Relaxed structures: CsCrTe2

One point defect at a time was put into CsCrTe2: Te-on-Cr antisite; Cr-on-Te antisite (site 1 of 2); F interstitial. The perfect cell has 28 atoms. Its lattice was held, and the atoms relaxed.

CsCrTe2 (R3m), spin-polarized, relaxed in r2SCAN+rVV10:
{"group": "R3m", "cell": {"a": 4.159, "c": 25.742}, "sites": [["Cr", "3a", 0, 0, 0.1678], ["Cs", "3a", 0, 0, 0], ["Te", "3a", 0, 0, 0.5564], ["Te", "3a", 0, 0, 0.7788]]}

A neutral Te-on-Cr antisite in CsCrTe2 (R3m), 28-atom cell, spin-polarized, relaxed in r2SCAN:
{"group": "R3", "cell": {"a": 11.103, "c": 25.909}, "sites": [["Cr", "9b", 0.0435, 0.8118, 0.8352], ["Cr", "9b", 0.1448, 0.436, 0.1675], ["Cs", "3a", 0, 0, 0.0022], ["Cs", "9b", 0.0452, 0.8132, 0.6683], ["Cs", "9b", 0.1478, 0.4305, 0.9984], ["Te", "3a", 0, 0, 0.1652], ["Te", "3a", 0, 0, 0.5564], ["Te", "3a", 0, 0, 0.7799], ["Te", "9b", 0.0476, 0.8099, 0.4446], ["Te", "9b", 0.0533, 0.7967, 0.2242], ["Te", "9b", 0.1238, 0.4048, 0.7762], ["Te", "9b", 0.1443, 0.4281, 0.5578]]}

A neutral Te-on-Cr antisite in CsCrTe2 (R3m), 28-atom cell, spin-polarized, relaxed in PBEsol:
{"group": "R3", "cell": {"a": 10.907, "c": 25.276}, "sites": [["Cr", "9b", 0.042, 0.2306, 0.4987], ["Cr", "9b", 0.1452, 0.7106, 0.8309], ["Cs", "3a", 0, 0, 0.9972], ["Cs", "9b", 0.0509, 0.2354, 0.6688], ["Cs", "9b", 0.1458, 0.7096, 0.9984], ["Te", "3a", 0, 0, 0.2194], ["Te", "3a", 0, 0, 0.4436], ["Te", "3a", 0, 0, 0.8375], ["Te", "9b", 0.0498, 0.2387, 0.1087], ["Te", "9b", 0.0535, 0.2685, 0.8908], ["Te", "9b", 0.1296, 0.7205, 0.443], ["Te", "9b", 0.1428, 0.7142, 0.2214]]}

A neutral Te-on-Cr antisite in CsCrTe2 (R3m), 28-atom cell, spin-polarized, relaxed in r2SCAN+rVV10:
{"group": "R3", "cell": {"a": 11.004, "c": 25.742}, "sites": [["Cr", "9b", 0.0438, 0.8116, 0.8353], ["Cr", "9b", 0.1445, 0.4356, 0.1676], ["Cs", "3a", 0, 0, 0.0022], ["Cs", "9b", 0.0444, 0.8131, 0.6682], ["Cs", "9b", 0.1483, 0.4307, 0.9985], ["Te", "3a", 0, 0, 0.1648], ["Te", "3a", 0, 0, 0.5567], ["Te", "3a", 0, 0, 0.7796], ["Te", "9b", 0.0474, 0.8096, 0.4443], ["Te", "9b", 0.0534, 0.7974, 0.2247], ["Te", "9b", 0.1235, 0.4043, 0.7755], ["Te", "9b", 0.1441, 0.428, 0.5583]]}

A neutral Cr-on-Te antisite (site 1 of 2) in CsCrTe2 (R3m), 28-atom cell, spin-polarized, relaxed in r2SCAN:
{"group": "R3", "cell": {"a": 11.103, "c": 25.909}, "sites": [["Cr", "3a", 0, 0, 0.5969], ["Cr", "3a", 0, 0, 0.9285], ["Cr", "9b", 0.0434, 0.8072, 0.268], ["Cr", "9b", 0.112, 0.3883, 0.5933], ["Cs", "3a", 0, 0, 0.4278], ["Cs", "9b", 0.0359, 0.8092, 0.0947], ["Cs", "9b", 0.1439, 0.425, 0.4335], ["Te", "3a", 0, 0, 0.2115], ["Te", "9b", 0.0456, 0.8131, 0.655], ["Te", "9b", 0.0497, 0.8131, 0.8801], ["Te", "9b", 0.1399, 0.4282, 0.9894], ["Te", "9b", 0.1688, 0.427, 0.2045]]}

A neutral Cr-on-Te antisite (site 1 of 2) in CsCrTe2 (R3m), 28-atom cell, spin-polarized, relaxed in PBEsol:
{"group": "R3", "cell": {"a": 10.907, "c": 25.276}, "sites": [["Cr", "3a", 0, 0, 0.1174], ["Cr", "3a", 0, 0, 0.784], ["Cr", "9b", 0.0541, 0.445, 0.4548], ["Cr", "9b", 0.1406, 0.7094, 0.1124], ["Cs", "3a", 0, 0, 0.287], ["Cs", "9b", 0.0517, 0.2409, 0.9473], ["Cs", "9b", 0.1433, 0.7027, 0.2871], ["Te", "3a", 0, 0, 0.5023], ["Te", "9b", 0.0438, 0.2384, 0.392], ["Te", "9b", 0.0764, 0.24, 0.1763], ["Te", "9b", 0.146, 0.7161, 0.5001], ["Te", "9b", 0.1472, 0.7122, 0.7263]]}

A neutral Cr-on-Te antisite (site 1 of 2) in CsCrTe2 (R3m), 28-atom cell, spin-polarized, relaxed in r2SCAN+rVV10:
{"group": "R3", "cell": {"a": 11.004, "c": 25.742}, "sites": [["Cr", "3a", 0, 0, 0.5963], ["Cr", "3a", 0, 0, 0.9312], ["Cr", "9b", 0.0433, 0.8072, 0.2681], ["Cr", "9b", 0.112, 0.3881, 0.5932], ["Cs", "3a", 0, 0, 0.4278], ["Cs", "9b", 0.0338, 0.8097, 0.0941], ["Cs", "9b", 0.1446, 0.4253, 0.4337], ["Te", "3a", 0, 0, 0.2113], ["Te", "9b", 0.0453, 0.8138, 0.6552], ["Te", "9b", 0.0498, 0.8133, 0.88], ["Te", "9b", 0.1396, 0.4278, 0.9899], ["Te", "9b", 0.1687, 0.4261, 0.2037]]}

A neutral F interstitial in CsCrTe2 (R3m), 28-atom cell, spin-polarized, relaxed in r2SCAN:
{"group": "R3", "cell": {"a": 11.103, "c": 25.909}, "sites": [["Cr", "3a", 0, 0, 0.0279], ["Cr", "9b", 0.0472, 0.8085, 0.6931], ["Cr", "9b", 0.1431, 0.4286, 0.0268], ["Cs", "3a", 0, 0, 0.859], ["Cs", "9b", 0.045, 0.8041, 0.5258], ["Cs", "9b", 0.132, 0.4172, 0.8591], ["F", "3a", 0, 0, 0.1945], ["Te", "3a", 0, 0, 0.4153], ["Te", "3a", 0, 0, 0.6369], ["Te", "9b", 0.0472, 0.8087, 0.3055], ["Te", "9b", 0.0476, 0.8087, 0.0811], ["Te", "9b", 0.1449, 0.4298, 0.6392], ["Te", "9b", 0.1454, 0.4293, 0.4139]]}

A neutral F interstitial in CsCrTe2 (R3m), 28-atom cell, spin-polarized, relaxed in PBEsol:
{"group": "R3", "cell": {"a": 10.907, "c": 25.276}, "sites": [["Cr", "3a", 0, 0, 0.4003], ["Cr", "9b", 0.0479, 0.2381, 0.0683], ["Cr", "9b", 0.1419, 0.714, 0.402], ["Cs", "3a", 0, 0, 0.5699], ["Cs", "9b", 0.0485, 0.2507, 0.2363], ["Cs", "9b", 0.1382, 0.7124, 0.5697], ["F", "3a", 0, 0, 0.2342], ["Te", "3a", 0, 0, 0.0137], ["Te", "3a", 0, 0, 0.7912], ["Te", "9b", 0.0483, 0.2365, 0.4556], ["Te", "9b", 0.0494, 0.2373, 0.6818], ["Te", "9b", 0.1421, 0.714, 0.7895], ["Te", "9b", 0.1421, 0.7142, 0.0142]]}

A neutral F interstitial in CsCrTe2 (R3m), 28-atom cell, spin-polarized, relaxed in r2SCAN+rVV10:
{"group": "R3", "cell": {"a": 11.004, "c": 25.742}, "sites": [["Cr", "3a", 0, 0, 0.0283], ["Cr", "9b", 0.0471, 0.8083, 0.693], ["Cr", "9b", 0.1432, 0.4286, 0.0268], ["Cs", "3a", 0, 0, 0.8589], ["Cs", "9b", 0.0456, 0.8045, 0.5258], ["Cs", "9b", 0.1308, 0.4157, 0.8591], ["F", "3a", 0, 0, 0.1947], ["Te", "3a", 0, 0, 0.4157], ["Te", "3a", 0, 0, 0.6364], ["Te", "9b", 0.0472, 0.8089, 0.3048], ["Te", "9b", 0.0476, 0.8087, 0.0819], ["Te", "9b", 0.1453, 0.4302, 0.6389], ["Te", "9b", 0.1454, 0.4293, 0.4142]]}
